Relaxed surfaces of Mn5GeGa2 (P4/mmm)

Miller indices refer to the conventional cell with roughly a = 5.5 Å, c = 3.7 Å. A slab's termination, or an adsorbate's site, needn't be the most stable one. Unless it was free, the lattice is the bulk crystal's, which may come from another functional.

A (201) slab (16 Ga, 8 Ge and 40 Mn atoms), relaxed in RPBE with the first 32 atoms held:
64
Lattice="9.1393 0 0 0 11.1623 0 0 0 21.0506" pbc="T T F"
Ge 4.562 2.791 5.706
Ga 9.079 2.791 5.731
Ge 4.562 8.372 5.706
Ga 9.079 8.372 5.731
Mn 0.063 0 5.89
Ga 4.558 0 5.866
Mn 0.063 5.581 5.89
Ga 4.558 5.581 5.866
Mn 2.315 1.419 6.004
Mn 6.806 1.395 5.983
Mn 2.315 4.162 6.004
Mn 6.806 4.186 5.983
Mn 2.315 7 6.004
Mn 6.806 6.976 5.983
Mn 2.315 9.743 6.004
Mn 6.806 9.768 5.983
Mn 6.422 0 8.112
Mn 6.422 5.581 8.112
Ga 1.724 0 8.212
Mn 4.019 1.401 8.185
Mn 8.608 1.401 8.209
Ge 1.75 2.791 8.193
Ga 6.289 2.791 8.217
Mn 4.019 4.18 8.185
Mn 8.608 4.18 8.209
Ga 1.724 5.581 8.212
Mn 4.019 6.982 8.185
Mn 8.608 6.982 8.209
Ge 1.75 8.372 8.193
Ga 6.289 8.372 8.217
Mn 4.019 9.762 8.185
Mn 8.608 9.762 8.209
Mn 3.596 0 10.352
Ga 8.035 0 10.429
Mn 1.196 1.41 10.438
Mn 5.783 1.417 10.386
Ga 3.505 2.791 10.44
Mn 1.196 4.172 10.438
Mn 5.783 4.164 10.386
Mn 3.596 5.581 10.352
Ga 8.035 5.581 10.429
Mn 1.196 6.991 10.438
Mn 5.783 6.999 10.386
Ga 3.505 8.372 10.44
Mn 5.783 9.745 10.386
Mn 1.196 9.753 10.438
Ge 8.092 2.791 10.457
Ge 8.092 8.372 10.457
Mn 0.802 0 12.56
Mn 7.489 1.414 12.618
Mn 7.489 4.167 12.618
Mn 0.802 5.581 12.56
Mn 7.489 6.995 12.618
Mn 7.489 9.748 12.618
Ga 5.247 0 12.72
Mn 2.974 1.415 12.657
Mn 2.974 4.166 12.657
Ga 5.247 5.581 12.72
Mn 2.974 6.997 12.657
Mn 2.974 9.747 12.657
Ge 5.249 2.791 12.849
Ge 5.249 8.372 12.849
Ga 0.639 2.791 13.01
Ga 0.639 8.372 13.01

A (201) slab with H added as an adsorbate (16 Ga, 8 Ge, 1 H and 40 Mn atoms, net moment 0.5 μB), relaxed in RPBE with the first 32 atoms held:
65
Lattice="9.1393 0 0 0 11.1623 0 0 0 21.0506" pbc="T T F"
Ga 0.662 2.791 5.564
Ga 0.662 8.372 5.564
Ge 5.265 2.791 5.692
Ge 5.265 8.372 5.692
Ga 5.262 0 5.79
Ga 5.262 5.581 5.79
Mn 2.995 1.411 5.905
Mn 7.514 1.418 5.933
Mn 2.995 4.17 5.905
Mn 7.514 4.163 5.933
Mn 2.995 6.992 5.905
Mn 7.514 6.999 5.933
Mn 7.514 9.744 5.933
Mn 2.995 9.751 5.905
Mn 0.824 0 6.012
Mn 0.824 5.581 6.012
Ga 8.047 0 8.116
Mn 1.202 1.401 8.144
Mn 5.791 1.401 8.119
Ga 3.472 2.791 8.112
Ge 8.072 2.791 8.136
Mn 1.202 4.18 8.144
Mn 5.791 4.18 8.119
Ga 8.047 5.581 8.116
Mn 1.202 6.982 8.144
Mn 5.791 6.982 8.119
Ga 3.472 8.372 8.112
Ge 8.072 8.372 8.136
Mn 1.202 9.762 8.144
Mn 5.791 9.762 8.119
Mn 3.604 0 8.217
Mn 3.604 5.581 8.217
Ga 1.7 0 10.345
Mn 4.003 1.413 10.345
Mn 8.577 1.427 10.35
Mn 8.591 4.154 10.345
Ga 1.72 5.581 10.337
Mn 8.591 7.008 10.345
Mn 4.003 9.75 10.345
Mn 8.577 9.736 10.35
Mn 6.402 0 10.412
Ge 1.718 2.793 10.394
Ga 6.25 2.784 10.368
Mn 4.019 4.173 10.352
Mn 6.422 5.581 10.422
Mn 4.019 6.99 10.352
Ge 1.718 8.369 10.394
Ga 6.25 8.378 10.368
Ga 4.542 0 12.622
Mn 2.324 1.417 12.554
Mn 6.803 1.403 12.589
Mn 2.34 4.164 12.554
Mn 6.816 4.191 12.568
Mn 2.34 6.998 12.554
Mn 6.816 6.971 12.568
Mn 2.324 9.746 12.554
Mn 6.803 9.76 12.589
Mn 0.087 0 12.67
Mn 0.076 5.581 12.663
Ga 4.576 5.581 12.668
Ga 9.09 2.796 12.836
Ga 9.09 8.367 12.836
Ge 4.578 2.78 12.86
Ge 4.578 8.382 12.86
H 7.553 0 13.483

A (201) slab with H added as an adsorbate (16 Ga, 8 Ge, 1 H and 40 Mn atoms, net moment 0.6 μB), relaxed in RPBE with the first 32 atoms held:
65
Lattice="9.1393 0 0 0 11.1623 0 0 0 21.0506" pbc="T T F"
Ge 4.562 2.791 5.706
Ga 9.079 2.791 5.731
Ge 4.562 8.372 5.706
Ga 9.079 8.372 5.731
Mn 0.063 0 5.89
Ga 4.558 0 5.866
Mn 0.063 5.581 5.89
Ga 4.558 5.581 5.866
Mn 2.315 1.419 6.004
Mn 6.806 1.395 5.983
Mn 2.315 4.162 6.004
Mn 6.806 4.186 5.983
Mn 2.315 7 6.004
Mn 6.806 6.976 5.983
Mn 2.315 9.743 6.004
Mn 6.806 9.768 5.983
Mn 6.422 0 8.112
Mn 6.422 5.581 8.112
Ga 1.724 0 8.212
Mn 4.019 1.401 8.185
Mn 8.608 1.401 8.209
Ge 1.75 2.791 8.193
Ga 6.289 2.791 8.217
Mn 4.019 4.18 8.185
Mn 8.608 4.18 8.209
Ga 1.724 5.581 8.212
Mn 4.019 6.982 8.185
Mn 8.608 6.982 8.209
Ge 1.75 8.372 8.193
Ga 6.289 8.372 8.217
Mn 4.019 9.762 8.185
Mn 8.608 9.762 8.209
Mn 3.606 5.581 10.336
Mn 3.589 0 10.353
Ga 8.023 0 10.441
Mn 1.189 1.408 10.43
Mn 5.772 1.418 10.382
Ga 3.496 2.791 10.441
Mn 1.189 4.182 10.437
Mn 5.776 4.155 10.389
Ga 8.015 5.581 10.406
Mn 1.189 6.98 10.437
Mn 5.776 7.008 10.389
Ga 3.496 8.371 10.441
Mn 5.772 9.745 10.382
Mn 1.189 9.754 10.43
Ge 8.081 2.795 10.475
Ge 8.081 8.368 10.475
Mn 0.777 0 12.551
Mn 7.449 1.425 12.628
Mn 2.911 4.177 12.637
Mn 7.442 4.203 12.616
Mn 0.691 5.581 12.611
Mn 2.911 6.985 12.637
Mn 7.442 6.959 12.616
Mn 7.449 9.737 12.628
Ga 5.22 0 12.709
Mn 2.952 1.425 12.659
Ga 5.176 5.581 12.685
Mn 2.952 9.737 12.659
Ge 5.22 2.806 12.849
Ge 5.22 8.356 12.849
Ga 0.602 2.78 12.978
Ga 0.602 8.382 12.978
H 8.21 5.583 13.525

A (201) slab with H added as an adsorbate (16 Ga, 8 Ge, 1 H and 40 Mn atoms, net moment 0.6 μB), relaxed in RPBE with the first 32 atoms held:
65
Lattice="9.1393 0 0 0 11.1623 0 0 0 21.0506" pbc="T T F"
Ga 0.662 2.791 5.564
Ga 0.662 8.372 5.564
Ge 5.265 2.791 5.692
Ge 5.265 8.372 5.692
Ga 5.262 0 5.79
Ga 5.262 5.581 5.79
Mn 2.995 1.411 5.905
Mn 7.514 1.418 5.933
Mn 2.995 4.17 5.905
Mn 7.514 4.163 5.933
Mn 2.995 6.992 5.905
Mn 7.514 6.999 5.933
Mn 7.514 9.744 5.933
Mn 2.995 9.751 5.905
Mn 0.824 0 6.012
Mn 0.824 5.581 6.012
Ga 8.047 0 8.116
Mn 1.202 1.401 8.144
Mn 5.791 1.401 8.119
Ga 3.472 2.791 8.112
Ge 8.072 2.791 8.136
Mn 1.202 4.18 8.144
Mn 5.791 4.18 8.119
Ga 8.047 5.581 8.116
Mn 1.202 6.982 8.144
Mn 5.791 6.982 8.119
Ga 3.472 8.372 8.112
Ge 8.072 8.372 8.136
Mn 1.202 9.762 8.144
Mn 5.791 9.762 8.119
Mn 3.604 0 8.217
Mn 3.604 5.581 8.217
Ga 1.72 0 10.343
Mn 4.023 1.408 10.35
Mn 8.588 1.424 10.334
Ga 1.718 5.581 10.311
Mn 8.588 9.738 10.334
Mn 4.023 9.755 10.35
Mn 6.428 0 10.419
Ge 1.725 2.792 10.404
Ga 6.251 2.798 10.366
Mn 4.008 4.168 10.352
Mn 8.598 4.156 10.358
Mn 6.427 5.581 10.422
Mn 4.008 6.994 10.352
Mn 8.598 7.006 10.358
Ge 1.725 8.371 10.404
Ga 6.251 8.365 10.366
Mn 2.35 4.181 12.547
Mn 2.35 6.982 12.547
Mn 0.076 0 12.641
Mn 2.345 1.426 12.56
Mn 6.818 1.386 12.57
Mn 6.844 4.188 12.595
Mn 0.083 5.581 12.646
Ga 4.618 5.581 12.586
Mn 6.844 6.975 12.594
Mn 2.345 9.737 12.559
Mn 6.818 9.777 12.571
Ga 4.572 0 12.664
Ga 9.097 2.759 12.8
Ga 9.097 8.403 12.8
Ge 4.577 2.799 12.862
Ge 4.577 8.364 12.862
H 1.756 5.581 13.542

A (201) slab with N added as an adsorbate (16 Ga, 8 Ge, 40 Mn and 1 N atoms, net moment 2.2 μB), relaxed in RPBE with the first 32 atoms held:
65
Lattice="9.1393 0 0 0 11.1623 0 0 0 21.0506" pbc="T T F"
Ga 0.662 2.791 5.564
Ga 0.662 8.372 5.564
Ge 5.265 2.791 5.692
Ge 5.265 8.372 5.692
Ga 5.262 0 5.79
Ga 5.262 5.581 5.79
Mn 2.995 1.411 5.905
Mn 7.514 1.418 5.933
Mn 2.995 4.17 5.905
Mn 7.514 4.163 5.933
Mn 2.995 6.992 5.905
Mn 7.514 6.999 5.933
Mn 7.514 9.744 5.933
Mn 2.995 9.751 5.905
Mn 0.824 0 6.012
Mn 0.824 5.581 6.012
Ga 8.047 0 8.116
Mn 1.202 1.401 8.144
Mn 5.791 1.401 8.119
Ga 3.472 2.791 8.112
Ge 8.072 2.791 8.136
Mn 1.202 4.18 8.144
Mn 5.791 4.18 8.119
Ga 8.047 5.581 8.116
Mn 1.202 6.982 8.144
Mn 5.791 6.982 8.119
Ga 3.472 8.372 8.112
Ge 8.072 8.372 8.136
Mn 1.202 9.762 8.144
Mn 5.791 9.762 8.119
Mn 3.604 0 8.217
Mn 3.604 5.581 8.217
Mn 3.998 1.42 10.316
Mn 8.587 4.155 10.32
Ga 1.727 5.581 10.34
Mn 8.587 7.007 10.32
Mn 3.998 9.743 10.316
Ga 1.709 0 10.351
Mn 6.387 0 10.408
Mn 8.583 1.423 10.388
Ge 1.718 2.8 10.385
Ga 6.255 2.762 10.396
Mn 4.029 4.172 10.35
Mn 6.431 5.581 10.424
Mn 4.029 6.991 10.35
Ge 1.718 8.362 10.385
Ga 6.255 8.4 10.396
Mn 8.583 9.739 10.388
Mn 2.324 1.419 12.549
Mn 2.324 9.743 12.549
Ga 4.54 0 12.552
Mn 2.374 4.163 12.556
Mn 6.837 4.182 12.565
Mn 0.092 5.581 12.626
Mn 2.374 6.999 12.556
Mn 6.837 6.981 12.565
Mn 0.118 0 12.65
Mn 6.856 1.349 12.665
Ga 4.6 5.581 12.658
Mn 6.856 9.814 12.665
Ga 9.119 2.852 12.798
Ga 9.119 8.31 12.798
Ge 4.606 2.755 12.85
Ge 4.606 8.408 12.85
N 7.703 0.002 13.576

A (201) slab (16 Ga, 8 Ge and 40 Mn atoms), relaxed in RPBE with the first 32 atoms held:
64
Lattice="9.1393 0 0 0 11.1623 0 0 0 21.0506" pbc="T T F"
Ga 0.662 2.791 5.564
Ga 0.662 8.372 5.564
Ge 5.265 2.791 5.692
Ge 5.265 8.372 5.692
Ga 5.262 0 5.79
Ga 5.262 5.581 5.79
Mn 2.995 1.411 5.905
Mn 7.514 1.418 5.933
Mn 2.995 4.17 5.905
Mn 7.514 4.163 5.933
Mn 2.995 6.992 5.905
Mn 7.514 6.999 5.933
Mn 7.514 9.744 5.933
Mn 2.995 9.751 5.905
Mn 0.824 0 6.012
Mn 0.824 5.581 6.012
Ga 8.047 0 8.116
Mn 1.202 1.401 8.144
Mn 5.791 1.401 8.119
Ga 3.472 2.791 8.112
Ge 8.072 2.791 8.136
Mn 1.202 4.18 8.144
Mn 5.791 4.18 8.119
Ga 8.047 5.581 8.116
Mn 1.202 6.982 8.144
Mn 5.791 6.982 8.119
Ga 3.472 8.372 8.112
Ge 8.072 8.372 8.136
Mn 1.202 9.762 8.144
Mn 5.791 9.762 8.119
Mn 3.604 0 8.217
Mn 3.604 5.581 8.217
Ga 1.716 0 10.336
Mn 4.014 1.409 10.345
Mn 4.016 4.173 10.345
Ga 1.716 5.581 10.335
Mn 4.016 6.99 10.345
Mn 4.014 9.753 10.345
Mn 6.421 0 10.424
Mn 8.59 1.427 10.35
Ge 1.722 2.791 10.397
Ga 6.251 2.79 10.366
Mn 8.59 4.154 10.35
Mn 6.42 5.581 10.416
Mn 8.59 7.009 10.35
Ge 1.722 8.372 10.397
Ga 6.251 8.372 10.366
Mn 8.59 9.736 10.35
Mn 2.337 1.415 12.559
Mn 6.83 1.39 12.584
Mn 2.338 4.167 12.558
Mn 6.834 4.191 12.577
Mn 2.338 6.995 12.558
Mn 6.834 6.971 12.577
Mn 2.337 9.748 12.559
Mn 6.83 9.773 12.584
Mn 0.084 0 12.659
Ga 4.578 0 12.659
Mn 0.085 5.581 12.656
Ga 4.582 5.581 12.658
Ge 4.583 2.792 12.835
Ga 9.104 2.791 12.839
Ge 4.583 8.371 12.835
Ga 9.104 8.371 12.839
